Relaxed structures from a DFT study of the gas-phase protolysis BCl3 + HCOOH → BCl2OCHO + HCl

They can include metastable forms and fragments. Learned potentials proposed many of the starting structures.

A free molecule (1 B, 1 C, 2 Cl, 1 H and 2 O atoms, singlet), relaxed in ωB97X-D3(BJ):
7
pbc="F F F"
O 0.44 0.369 2.359
C -0.053 0.295 1.283
H -1.093 0.576 1.03
O 0.665 -0.17 0.202
B 0.195 -0.295 -1.07
Cl 1.29 -0.91 -2.274
Cl -1.444 0.134 -1.53

The reactants' complex (1 B, 1 C, 3 Cl, 2 H and 2 O atoms, singlet), relaxed in ωB97X-D3(BJ):
9
pbc="F F F"
Cl -1.357 -0.166 1.751
B 0.306 -0.453 1.073
Cl 1.207 -1.822 1.795
Cl 1.299 1.127 1.076
O 0.071 -0.842 -0.445
C -0.34 -0.071 -1.331
H -0.618 -0.499 -2.305
O -0.48 1.202 -1.239
H -0.087 1.524 -0.376
